Relaxed structures from a DFT study of an O vacancy near the interface of HfO2/SiO2 on Si(110)

They can include metastable forms and reference structures, such as a clean host or a free molecule. Learned potentials proposed many of the starting structures, and made any amorphous part.

A reaction's end (H6Hf34O129Si122), relaxed in r2SCAN:
291
Lattice="10.8885 0 0 0 11.549 0 -0.6497 0.8591 35.8661" pbc="T T T"
Si 2.417 5.857 0.167
Si 2.56 9.874 0.247
Si 6.778 3.971 0.346
Si 8.038 6.009 0.278
Si 1.198 7.916 0.313
Si 6.731 7.986 0.271
Si 7.927 10.048 0.35
Si 6.519 0.389 0.531
Si 2.606 2.145 0.478
Si 8.124 2.062 0.525
Si 1.249 0.237 0.564
Si 1.125 3.95 0.553
Si 3.945 5.973 2.086
Si 5.325 7.92 2.193
Si 3.906 9.814 2.227
Si 5.377 4.08 2.275
Si 9.359 5.99 2.276
Si 10.749 7.926 2.286
Si 9.352 9.863 2.281
Si 5.204 0.218 2.411
Si 9.458 2.111 2.429
Si 3.953 2.192 2.385
Si 10.788 0.182 2.462
Si 10.719 4.067 2.467
Si 2.616 5.999 4.129
Si 6.687 4.085 4.229
Si 8.036 6.009 4.218
Si 1.214 7.906 4.217
Si 6.641 7.905 4.172
Si 2.594 9.809 4.212
Si 8.019 9.82 4.227
Si 1.269 0.199 4.323
Si 6.665 0.199 4.256
Si 8.013 2.132 4.275
Si 2.568 2.171 4.283
Si 1.231 4.102 4.335
Si 5.317 4.077 6.14
Si 3.943 5.992 6.112
Si 5.31 7.907 6.113
Si 3.966 9.83 6.145
Si 5.312 0.215 6.169
Si 10.75 0.207 6.19
Si 9.394 2.144 6.203
Si 3.963 2.151 6.172
Si 9.387 6.004 6.154
Si 10.769 7.911 6.163
Si 9.383 9.826 6.166
Si 10.751 4.083 6.26
Si 6.638 7.908 8.049
Si 1.256 0.21 8.068
Si 6.659 0.223 8.096
Si 2.606 2.145 8.095
Si 8.036 2.148 8.139
Si 6.668 4.069 8.068
Si 2.609 5.981 8.09
Si 8.022 6.002 8.064
Si 1.266 7.922 8.071
Si 2.62 9.842 8.091
Si 8.008 9.828 8.097
Si 1.243 4.065 8.194
Si 9.469 6.015 9.918
Si -0.141 11.747 9.931
Si 5.324 4.052 9.998
Si -0.089 7.937 9.981
Si 5.275 7.908 9.973
Si 9.4 9.832 10.006
Si 5.299 11.77 10.019
Si 9.447 2.139 10.057
Si 3.912 2.16 10.051
Si 3.936 5.953 10.063
Si 3.932 9.849 10.073
Si -0.12 4.09 10.153
Si 6.902 4.055 11.754
Si 8.146 6.011 11.801
Si 6.765 7.89 11.771
Si 1.15 11.77 11.847
Si 2.389 2.213 11.897
Si 1.269 7.884 11.907
Si 6.737 11.756 11.876
Si 8.118 2.088 12.002
Si 2.576 5.958 12.043
Si 8.116 9.823 11.99
Si 2.541 9.864 12.028
Si 1.04 4.108 12.264
Si 3.962 2.35 13.541
Si 5.471 4.133 13.498
Si 5.21 0.416 13.605
Si 5.447 7.99 13.659
Si 4.13 6.001 13.828
Si -0.044 7.762 13.818
Si 4.16 9.899 13.77
Si -0.148 11.847 13.783
Si 9.263 6.025 13.853
Si 9.58 9.734 13.929
Si 9.152 1.979 14.17
Si 10.404 4.054 14.409
O 1.115 0.657 14.847
H 5.863 0.779 14.864
H 8.235 6.329 14.885
O 6.466 8.316 14.904
O 3.504 2.747 15.098
O 5.794 3.981 15.159
O 0.913 7.58 15.192
O 3.622 5.438 15.33
O 8.184 1.493 15.439
O 8.805 9.402 15.357
O 3.972 9.612 15.398
Si 4.284 4 15.842
Si 7.293 9.243 15.925
O 0.657 10.012 15.997
H 1.617 2.815 16.115
O 6.791 10.783 16.069
Si 1.279 11.476 16.266
Si 1.022 8.522 16.496
Si 7.539 0.571 16.634
H 1.81 3.044 16.791
O 2.775 11.328 16.845
Si 10.556 4.376 16.897
Si 3.501 9.876 16.899
O 9.185 5.218 17.246
O 2.477 8.633 17.204
O 7.142 8.51 17.339
O 0.428 0.62 17.412
O 4.201 3.832 17.424
O 6.452 1.382 17.544
O -0.06 8.146 17.61
O 10.355 2.97 17.711
O 8.689 11.606 17.655
O 0.808 5.18 17.764
O 4.545 9.924 18.138
Si 0.382 1.858 18.426
Si 8.55 5.717 18.624
O 6.957 5.886 18.631
O 1.856 2.293 18.981
O 8.943 7.305 19.014
Si 6.466 1.775 19.126
Si 10.437 7.987 19.15
Hf 6.813 7.94 19.161
O 7.239 3.159 19.33
Hf 3.631 3.699 19.31
Si 1.096 5.424 19.369
O 2.683 5.445 19.538
Hf 9.097 11.134 19.504
O 4.736 7.89 19.673
Si 4.2 9.47 19.679
O -0.269 1.167 19.78
O 4.968 2.013 19.786
O 0.505 6.885 19.832
O 10.337 9.405 19.941
O 7.68 9.608 19.901
O 7.233 0.6 19.991
O 8.921 4.994 20.031
O 2.7 9.808 20.119
O 0.455 4.277 20.322
O 4.944 4.843 20.478
Hf 6.933 4.566 20.694
O 5.189 10.088 20.8
O 6.699 6.745 21.009
Hf 1.56 1.507 21.07
O 2.959 2.974 21.114
Hf 4.531 6.693 21.473
O 9.003 11.265 21.541
Hf 6.89 10.747 21.627
Hf 10.064 4.637 21.838
O 3.128 12.049 21.796
Hf 4.547 2.105 21.968
O 6.334 3.089 22.046
O 9.538 7.436 22.046
O 3.088 7.981 22.016
O 0.692 11.206 21.969
Hf 2.464 10.02 22.13
Hf 9.978 9.426 22.213
O 8.055 5.018 22.488
O 9.407 2.867 22.643
O 7.798 9.201 22.628
O 5.63 12.018 22.614
O 0.977 2.191 22.826
O 3.391 5.582 22.768
Hf 7.748 7.116 22.8
O 0.518 5.53 22.876
O 0.93 8.774 22.915
O 5.614 7.414 23.118
Hf 10.11 0.881 23.212
Hf 1.756 6.963 23.412
O 3.718 2.903 23.716
Hf 7.55 2.919 23.715
O 3.752 10.031 23.76
O 8.201 0.974 23.868
O 9.794 10.494 23.884
O 5.957 4.702 24.427
Hf 3.989 4.841 24.518
Hf 4.843 8.507 24.624
O 6.26 10.135 24.6
Hf 4.947 11.69 24.562
Hf 1.881 2.306 24.735
O 8.335 6.708 24.736
O 6.02 1.892 24.774
O 3.31 7.116 24.808
O 0.161 1.155 24.996
O 3.108 0.778 25.247
O 2.053 4.289 25.258
O 0.663 6.79 25.315
Hf 8.26 10.536 25.373
O 7.936 3.523 25.617
Hf 7.133 5.45 25.998
O 5.851 7.091 25.992
O 9.69 9.206 25.981
Hf 9.787 7.33 26.102
O 8.854 12.02 26.464
O 3.874 5.42 26.639
O 4.494 9.24 26.596
O 5.257 11.812 26.623
Hf 6.43 2.349 26.718
Hf 1.73 5.688 26.792
O 1.578 2.051 26.873
O 7.351 9.825 27.038
Hf -0.127 12.067 27.031
O 4.383 2.569 27.168
O 8.562 6.145 27.321
Hf 3.238 0.798 27.396
O 6.212 4.28 27.387
O 1.722 10.838 27.364
Hf 4.455 7.336 27.459
O 0.124 4.665 27.55
O 2.441 7.558 27.59
Hf 5.725 10.207 27.91
O -0.116 7.4 27.957
Hf 1.11 9.043 28.254
Hf 4.377 4.177 28.408
O 6.795 1.672 28.51
O -0.45 1.751 28.471
O 2.439 4.56 28.46
O 10.365 10.444 28.455
Hf 1.018 3.043 28.686
O 5.364 8.499 28.931
Hf 9.758 5.672 28.963
O 4.888 6.054 29.026
O 4.281 11.437 29.001
O 2.62 1.837 29.247
O 8.005 11.298 29.61
O 8.245 4.62 29.718
Si 9.468 10.631 29.803
Si 7.292 1.168 29.949
O 0.183 4.342 30.119
O 1.716 8.968 30.07
O 4.665 3.295 30.306
O 9.14 9.163 30.294
Hf 4.09 1.14 30.575
O 8.334 2.186 30.622
O 9.743 6.748 30.628
Hf 5.349 7.21 30.633
O 6.017 0.914 30.902
O -0.523 11.464 30.854
Si 8.164 3.739 31.063
O 7.215 7.505 31.068
Si 8.773 7.894 31.197
O 3.98 8.398 31.355
Si 2.386 8.478 31.481
O 0.413 2.298 31.603
Si 0.046 3.887 31.688
Si 5.179 4.041 31.706
O 4.81 5.588 31.707
O 6.778 3.898 31.869
O 1.795 7.023 31.884
Si -0.245 0.885 32.101
O 9.385 4.077 32.1
O 3.273 11.765 32.1
O 1.102 4.641 32.651
O 9.021 8.35 32.732
O 1.99 9.491 32.667
O 4.424 3.096 32.814
O 9.276 1.123 32.926
Si 2.265 11.017 33.121
O 0.837 11.763 33.079
Si 1.292 6.182 33.16
O -0.175 6.617 33.652
Si 9.598 7.69 34.068
Si 4.369 3.063 34.445
Si 8.984 1.167 34.507
O 2.28 6.4 34.453
O 2.744 10.957 34.682
O 8.163 2.507 34.927
O 2.827 3.078 34.932
O 5.136 4.414 34.941
O 8.432 6.908 34.87
H 5.175 8.821 34.948
O 8.212 11.342 34.915
O 5.053 1.697 35.007
O -0.607 8.84 34.984
O -0.478 1.281 35.221
H -0.484 4.632 35.291

A reaction's end (H6Hf34O129Si122), relaxed in r2SCAN:
291
Lattice="10.8885 0 0 0 11.549 0 -0.6497 0.8591 35.8661" pbc="T T T"
Si 2.402 5.821 0.141
Si 8.016 5.947 0.233
Si 6.701 7.917 0.215
Si 2.544 9.826 0.238
Si 6.751 3.91 0.308
Si 1.181 7.873 0.31
Si 7.894 9.978 0.288
Si 2.575 2.085 0.417
Si 1.218 0.178 0.534
Si 6.485 0.316 0.472
Si 8.085 1.993 0.477
Si 1.104 3.898 0.457
Si 3.925 5.909 2.046
Si 5.304 7.851 2.146
Si 5.348 4.012 2.235
Si 9.329 5.921 2.231
Si 3.883 9.742 2.202
Si 9.322 9.792 2.222
Si 3.925 2.121 2.325
Si 10.717 7.857 2.263
Si 5.174 0.147 2.353
Si 10.755 0.111 2.422
Si 9.428 2.039 2.369
Si 10.688 3.996 2.361
Si 2.588 5.922 4.07
Si 6.616 7.829 4.124
Si 6.636 0.118 4.19
Si 2.539 2.092 4.218
Si 7.98 2.052 4.211
Si 1.203 4.023 4.214
Si 6.655 4.006 4.19
Si 8.003 5.93 4.172
Si 1.184 7.823 4.184
Si 2.56 9.726 4.17
Si 7.993 9.743 4.167
Si 1.243 0.12 4.27
Si 3.914 5.91 6.049
Si 3.934 2.06 6.109
Si 9.365 2.053 6.127
Si 5.282 3.991 6.101
Si 10.718 3.994 6.112
Si 9.354 5.915 6.103
Si 5.278 7.821 6.061
Si 10.736 7.818 6.124
Si 3.928 9.737 6.095
Si 9.361 9.737 6.103
Si 5.275 11.669 6.094
Si 10.724 11.667 6.129
Si 2.578 2.046 8.03
Si 1.218 3.968 7.999
Si 6.636 3.975 8.03
Si 2.58 5.889 8.017
Si 7.982 5.911 8.013
Si 1.218 7.819 8.042
Si 6.608 7.814 7.997
Si 2.583 9.73 8.04
Si 7.981 9.726 8.025
Si 1.229 11.657 8.002
Si 6.631 11.662 8.007
Si 7.989 2.044 8.05
Si 10.697 11.642 9.84
Si 10.705 3.987 9.864
Si 9.399 5.919 9.885
Si 5.275 7.79 9.944
Si 5.262 11.642 9.911
Si 3.918 2.038 9.976
Si 9.391 2.031 9.952
Si 5.315 3.948 9.982
Si 3.922 5.853 9.984
Si -0.14 7.835 9.963
Si 3.911 9.72 10.008
Si 9.346 9.731 9.951
Si 1.125 11.64 11.726
Si 2.398 2.064 11.795
Si 6.851 3.938 11.801
Si 1.059 3.958 11.815
Si 8.145 5.885 11.844
Si 6.724 7.762 11.801
Si 6.637 11.661 11.79
Si 8.062 1.941 11.906
Si 2.543 5.859 11.925
Si 1.237 7.787 11.888
Si 8.026 9.728 11.92
Si 2.526 9.758 11.956
Si 5.367 4.037 13.531
Si 5.145 0.382 13.561
Si 3.814 2.289 13.598
Si 10.572 3.709 13.74
Si 5.384 7.949 13.695
Si 4.098 9.87 13.742
Si -0.144 11.591 13.671
Si 9.444 5.782 13.82
Si 4.05 5.938 13.772
Si -0.06 7.688 13.832
Si 9.477 9.576 13.831
Si 9.187 1.759 13.991
H 0.805 3.549 14.691
O 1.187 11.812 14.674
H 5.921 0.628 14.779
H 8.47 5.86 14.947
O 6.343 8.307 14.989
O 3.291 2.71 15.147
O 5.616 3.916 15.208
O 3.458 5.407 15.256
O 0.809 7.812 15.261
O 8.742 9.29 15.289
O 8.258 1.459 15.356
O 3.865 9.7 15.378
Si 4.088 3.989 15.846
H 0.424 4.74 16.001
Si 7.264 9.22 15.955
O 6.864 10.792 16.131
Si 1.222 11.556 16.259
O 0.391 10.18 16.471
Si 7.631 0.605 16.618
Si 0.905 8.65 16.635
Si 3.442 9.939 16.899
O 2.686 11.376 16.908
O 0.521 1.216 17.013
O 2.416 8.713 17.216
O 4.012 3.95 17.443
Si -0.019 4.722 17.369
O 7.186 8.506 17.388
O 6.562 1.47 17.514
O 9.476 5.542 17.49
O 8.806 11.699 17.644
O -0.021 8.046 17.788
O 10.508 3.292 18.028
O 4.522 9.975 18.107
O 1.169 5.4 18.231
Si 0.507 2.009 18.399
O 7.081 5.96 18.71
Si 8.667 5.86 18.819
O 1.958 2.379 19.032
Si 6.523 1.882 19.097
Hf 6.855 8.016 19.239
O 7.319 3.244 19.349
O 8.996 7.427 19.294
Si 10.502 8.09 19.341
Hf 3.654 3.797 19.378
Hf 9.128 11.226 19.517
O -0.108 1.11 19.642
O 5.007 2.143 19.735
O 4.777 7.976 19.696
Si 4.227 9.552 19.668
Si 1.305 5.682 19.829
O 7.726 9.714 19.894
O 7.265 0.699 19.977
O 2.894 5.712 20.042
O 10.394 9.549 20.026
O 2.732 9.862 20.148
O 9.021 5.053 20.177
O 0.607 7.117 20.166
O 5.046 4.826 20.517
O 0.614 4.467 20.624
O 5.241 10.21 20.74
Hf 7.01 4.607 20.766
Hf 1.607 1.544 21.096
O 6.692 6.782 21.061
O 3.005 3.034 21.157
Hf 4.468 6.69 21.437
Hf 6.917 10.848 21.62
O 9.033 11.381 21.562
O 3.178 0.554 21.791
Hf 4.595 2.17 21.997
Hf 10.089 4.762 22.031
O 0.722 11.284 22.016
O 6.401 3.11 22.082
O 3.091 8.039 22.06
O 9.542 7.513 22.167
Hf 2.487 10.07 22.161
Hf 9.988 9.508 22.273
O 8.054 5.094 22.594
O 7.782 9.286 22.609
O 5.655 12.074 22.65
O 9.454 2.963 22.757
O 1.021 2.236 22.855
O 3.405 5.647 22.855
Hf 7.713 7.198 22.862
O 0.948 8.869 22.987
O 0.525 5.639 23.091
O 5.602 7.47 23.152
Hf 10.133 0.956 23.26
Hf 1.792 7.074 23.514
O 3.766 2.941 23.744
Hf 7.574 2.986 23.792
O 3.787 10.095 23.776
O 8.227 1.049 23.914
O 9.785 10.567 23.925
O 5.983 4.73 24.483
Hf 4.017 4.879 24.57
Hf 4.97 11.748 24.604
Hf 4.875 8.566 24.653
O 6.286 10.194 24.662
O 6.052 1.938 24.833
Hf 1.907 2.349 24.769
O 8.329 6.789 24.796
O 3.328 7.208 24.891
O 0.187 1.209 25.037
O 3.127 0.826 25.283
O 2.081 4.327 25.301
O 0.687 6.889 25.416
Hf 8.269 10.606 25.44
O 7.965 3.58 25.691
O 5.866 7.143 26.032
O 9.706 9.279 26.023
Hf 7.147 5.506 26.055
Hf 9.79 7.401 26.161
O 8.869 12.099 26.511
O 4.506 9.299 26.636
O 3.892 5.467 26.672
O 5.261 11.86 26.666
Hf 6.456 2.394 26.777
Hf 1.745 5.728 26.834
O 1.599 2.1 26.912
O 7.372 9.895 27.107
Hf -0.108 12.12 27.072
O 4.404 2.619 27.203
Hf 3.256 0.848 27.44
O 6.237 4.323 27.444
O 8.571 6.197 27.372
O 1.741 10.893 27.398
Hf 4.456 7.397 27.485
O 0.137 4.717 27.587
O 2.443 7.593 27.638
O -0.134 7.469 28.025
Hf 5.727 10.262 27.957
Hf 1.122 9.09 28.278
Hf 4.392 4.23 28.436
O 6.812 1.66 28.548
O -0.429 1.798 28.516
O 2.452 4.612 28.504
O -0.512 10.492 28.47
Hf 1.04 3.089 28.724
Hf 9.769 5.715 29.004
O 4.895 6.109 29.049
O 5.353 8.552 28.969
O 4.296 11.492 29.048
O 2.639 1.889 29.293
O 8.044 11.327 29.698
O 8.249 4.67 29.764
Si 9.51 10.664 29.837
Si 7.312 1.193 29.999
O 0.183 4.372 30.149
O 1.747 9.022 30.084
O 4.717 3.337 30.305
O 9.21 9.189 30.324
Hf 4.111 1.19 30.627
O 8.346 2.234 30.647
O 9.757 6.768 30.682
Hf 5.356 7.251 30.658
O -0.435 11.481 30.861
O 6.036 0.949 30.952
O 7.228 7.557 31.046
Si 8.175 3.78 31.102
Si 8.786 7.928 31.214
O 3.995 8.439 31.4
Si 2.398 8.512 31.492
O 0.428 2.325 31.632
Si 0.055 3.91 31.715
Si 5.2 4.071 31.718
O 4.826 5.617 31.732
O 6.794 3.93 31.922
O 1.814 7.045 31.864
Si -0.207 0.9 32.117
O 9.399 4.103 32.142
O 3.297 11.77 32.128
O 1.127 4.663 32.657
O 1.968 9.509 32.678
O 4.413 3.073 32.767
O 8.988 8.371 32.758
O 9.282 1.09 32.897
Si 1.308 6.21 33.142
Si 2.281 11.025 33.141
O 0.871 11.806 33.119
O -0.159 6.65 33.626
Si 9.583 7.678 34.068
Si 4.343 3.006 34.4
O 2.297 6.418 34.432
Si 8.944 1.109 34.467
O 2.763 10.925 34.699
O 8.434 6.844 34.844
O 8.16 11.281 34.842
O 5.032 1.637 34.944
O 8.117 2.449 34.874
O 2.797 3.002 34.871
O 5.098 4.358 34.91
H 5.138 8.747 34.898
O 10.241 8.821 35.007
O -0.542 1.208 35.223
H -0.472 4.585 35.169

A reaction's end (H6Hf34O129Si122), relaxed in r2SCAN:
291
Lattice="10.8885 0 0 0 11.549 0 -0.6497 0.8591 35.8661" pbc="T T T"
Si 2.418 5.858 0.167
Si 2.56 9.874 0.247
Si 6.779 3.971 0.346
Si 8.039 6.009 0.278
Si 1.198 7.917 0.313
Si 6.732 7.987 0.271
Si 7.927 10.048 0.35
Si 6.519 0.389 0.531
Si 2.606 2.146 0.478
Si 8.124 2.062 0.525
Si 1.25 0.237 0.564
Si 1.125 3.95 0.553
Si 3.946 5.973 2.086
Si 5.325 7.92 2.193
Si 3.907 9.814 2.227
Si 5.377 4.08 2.276
Si 9.36 5.99 2.277
Si 10.749 7.926 2.286
Si 9.352 9.863 2.281
Si 5.204 0.219 2.411
Si 9.458 2.111 2.429
Si 3.953 2.192 2.386
Si 10.788 0.182 2.462
Si 10.719 4.067 2.467
Si 2.616 5.999 4.129
Si 6.687 4.085 4.229
Si 8.036 6.009 4.218
Si 1.214 7.906 4.217
Si 6.641 7.905 4.172
Si 2.594 9.809 4.212
Si 8.019 9.82 4.227
Si 1.269 0.199 4.323
Si 6.665 0.199 4.256
Si 8.013 2.132 4.275
Si 2.568 2.171 4.283
Si 1.231 4.102 4.335
Si 5.317 4.077 6.14
Si 3.943 5.992 6.112
Si 5.31 7.906 6.113
Si 3.966 9.83 6.145
Si 5.312 0.215 6.168
Si 10.75 0.207 6.19
Si 9.394 2.144 6.203
Si 3.963 2.151 6.172
Si 9.387 6.004 6.154
Si 10.769 7.911 6.163
Si 9.383 9.826 6.166
Si 10.751 4.083 6.26
Si 6.638 7.908 8.049
Si 1.256 0.21 8.068
Si 6.659 0.223 8.096
Si 2.606 2.145 8.095
Si 8.036 2.147 8.139
Si 6.668 4.069 8.068
Si 2.609 5.981 8.09
Si 8.022 6.001 8.064
Si 1.266 7.922 8.072
Si 2.619 9.842 8.091
Si 8.008 9.828 8.097
Si 1.243 4.064 8.194
Si 9.469 6.015 9.918
Si -0.141 11.747 9.93
Si 5.324 4.052 9.998
Si -0.089 7.937 9.981
Si 5.275 7.907 9.973
Si 9.4 9.832 10.006
Si 5.299 11.77 10.019
Si 9.446 2.138 10.057
Si 3.912 2.16 10.051
Si 3.936 5.953 10.063
Si 3.932 9.849 10.073
Si -0.12 4.089 10.153
Si 6.902 4.054 11.754
Si 8.146 6.01 11.801
Si 6.765 7.889 11.77
Si 1.15 11.77 11.846
Si 2.389 2.213 11.898
Si 1.268 7.883 11.907
Si 6.736 11.756 11.875
Si 8.118 2.087 12.002
Si 2.576 5.957 12.043
Si 8.116 9.823 11.99
Si 2.541 9.863 12.028
Si 1.039 4.107 12.264
Si 3.963 2.349 13.541
Si 5.471 4.131 13.498
Si 5.21 0.415 13.604
Si 5.448 7.989 13.659
Si 4.131 6 13.828
Si -0.044 7.762 13.818
Si 4.16 9.897 13.769
Si -0.148 11.846 13.783
Si 9.262 6.024 13.853
Si 9.58 9.734 13.928
Si 9.152 1.978 14.17
Si 10.403 4.054 14.409
O 1.117 0.655 14.844
H 5.863 0.776 14.865
H 8.234 6.328 14.885
O 6.466 8.316 14.903
O 3.505 2.745 15.098
O 5.795 3.979 15.159
O 0.912 7.58 15.193
O 3.622 5.436 15.331
O 8.183 1.492 15.438
O 8.805 9.401 15.357
O 3.972 9.61 15.397
Si 4.285 3.999 15.842
Si 7.293 9.242 15.924
O 0.657 10.013 15.998
H 1.624 2.824 16.114
O 6.791 10.782 16.07
Si 1.281 11.476 16.265
Si 1.021 8.522 16.497
Si 7.539 0.571 16.634
H 1.807 3.055 16.792
O 2.776 11.327 16.844
Si 10.554 4.377 16.897
Si 3.501 9.875 16.898
O 9.182 5.217 17.245
O 2.476 8.632 17.204
O 7.142 8.509 17.338
O 0.43 0.623 17.409
O 4.202 3.832 17.424
O 6.452 1.382 17.543
O -0.061 8.146 17.61
O 10.355 2.971 17.712
O 8.69 11.606 17.655
O 0.805 5.181 17.763
O 4.545 9.923 18.137
Si 0.383 1.859 18.425
Si 8.549 5.716 18.624
O 6.956 5.885 18.631
O 1.856 2.295 18.98
O 8.942 7.304 19.014
Si 6.466 1.775 19.125
Hf 6.812 7.94 19.161
Si 10.436 7.986 19.15
O 7.238 3.159 19.329
Hf 3.63 3.699 19.31
Si 1.095 5.424 19.369
O 2.682 5.445 19.536
Hf 9.096 11.134 19.503
O 4.734 7.889 19.672
Si 4.199 9.47 19.679
O -0.268 1.165 19.778
O 4.968 2.012 19.785
O 0.505 6.885 19.832
O 10.336 9.405 19.941
O 7.679 9.608 19.9
O 7.233 0.6 19.991
O 8.921 4.994 20.03
O 2.699 9.807 20.118
O 0.454 4.277 20.321
O 4.943 4.842 20.478
Hf 6.932 4.566 20.693
O 5.188 10.087 20.8
O 6.698 6.745 21.009
Hf 1.56 1.507 21.069
O 2.959 2.974 21.114
Hf 4.53 6.693 21.473
O 9.003 11.265 21.541
Hf 6.889 10.747 21.626
Hf 10.063 4.637 21.838
O 3.128 12.048 21.796
Hf 4.546 2.104 21.968
O 6.333 3.089 22.046
O 9.537 7.436 22.047
O 3.087 7.981 22.016
O 0.692 11.205 21.969
Hf 2.463 10.02 22.129
Hf 9.977 9.426 22.213
O 8.054 5.018 22.487
O 9.406 2.868 22.643
O 7.797 9.201 22.627
O 5.63 12.018 22.614
O 0.977 2.191 22.825
O 3.39 5.581 22.768
Hf 7.747 7.116 22.8
O 0.518 5.53 22.876
O 0.929 8.774 22.915
O 5.613 7.413 23.118
Hf 10.109 0.88 23.211
Hf 1.755 6.963 23.412
O 3.718 2.903 23.715
Hf 7.55 2.919 23.715
O 3.751 10.031 23.759
O 8.201 0.974 23.868
O 9.793 10.493 23.884
O 5.956 4.702 24.428
Hf 3.989 4.841 24.518
Hf 4.842 8.506 24.624
O 6.259 10.135 24.601
Hf 4.946 11.69 24.562
Hf 1.88 2.306 24.734
O 8.334 6.708 24.736
O 6.019 1.892 24.774
O 3.309 7.115 24.808
O 0.161 1.155 24.996
O 3.107 0.778 25.247
O 2.053 4.289 25.258
O 0.662 6.79 25.315
Hf 8.259 10.536 25.373
O 7.935 3.523 25.617
Hf 7.132 5.45 25.998
O 5.851 7.091 25.992
O 9.687 9.205 25.982
Hf 9.786 7.329 26.102
O 8.855 12.02 26.463
O 3.874 5.419 26.639
O 4.493 9.24 26.595
O 5.255 11.812 26.623
Hf 6.43 2.349 26.718
Hf 1.729 5.688 26.792
O 1.578 2.051 26.873
O 7.35 9.827 27.039
Hf -0.127 12.067 27.03
O 4.383 2.569 27.169
O 8.562 6.144 27.322
Hf 3.238 0.798 27.396
O 6.213 4.279 27.387
O 1.722 10.838 27.364
Hf 4.454 7.336 27.458
O 0.123 4.666 27.551
O 2.441 7.557 27.589
Hf 5.722 10.208 27.91
O -0.117 7.401 27.958
Hf 1.11 9.044 28.254
Hf 4.377 4.178 28.408
O 6.797 1.667 28.508
O -0.451 1.752 28.471
O 2.439 4.56 28.459
O 10.366 10.445 28.455
Hf 1.018 3.044 28.686
O 5.362 8.499 28.93
Hf 9.758 5.672 28.963
O 4.888 6.055 29.025
O 4.28 11.438 29.001
O 2.619 1.838 29.247
O 8.007 11.297 29.616
O 8.245 4.62 29.718
Si 9.471 10.632 29.805
Si 7.293 1.167 29.949
O 0.184 4.342 30.119
O 1.717 8.969 30.07
O 4.665 3.295 30.306
O 9.15 9.163 30.296
Hf 4.091 1.141 30.575
O 8.334 2.186 30.621
O 9.742 6.746 30.63
Hf 5.35 7.211 30.632
O 6.017 0.915 30.902
O -0.518 11.467 30.854
Si 8.164 3.739 31.063
O 7.215 7.51 31.064
Si 8.775 7.894 31.197
O 3.981 8.399 31.355
Si 2.386 8.479 31.481
O 0.415 2.3 31.604
Si 0.047 3.888 31.688
Si 5.18 4.042 31.706
O 4.812 5.589 31.707
O 6.779 3.897 31.87
O 1.796 7.025 31.885
Si -0.242 0.886 32.102
O 9.385 4.077 32.101
O 3.275 11.766 32.101
O 1.103 4.642 32.651
O 9.02 8.349 32.733
O 1.99 9.492 32.667
O 4.424 3.097 32.814
O 9.278 1.123 32.926
Si 2.266 11.018 33.122
O 0.839 11.764 33.08
Si 1.293 6.183 33.161
O -0.174 6.618 33.652
Si 9.598 7.69 34.069
Si 4.369 3.064 34.445
Si 8.984 1.167 34.507
O 2.28 6.401 34.453
O 2.745 10.956 34.683
O 8.163 2.507 34.927
O 2.827 3.079 34.932
O 5.136 4.415 34.941
O 8.433 6.907 34.872
H 5.176 8.821 34.948
O 8.212 11.343 34.915
O 5.053 1.698 35.007
O -0.607 8.841 34.985
O -0.478 1.281 35.222
H -0.483 4.632 35.291
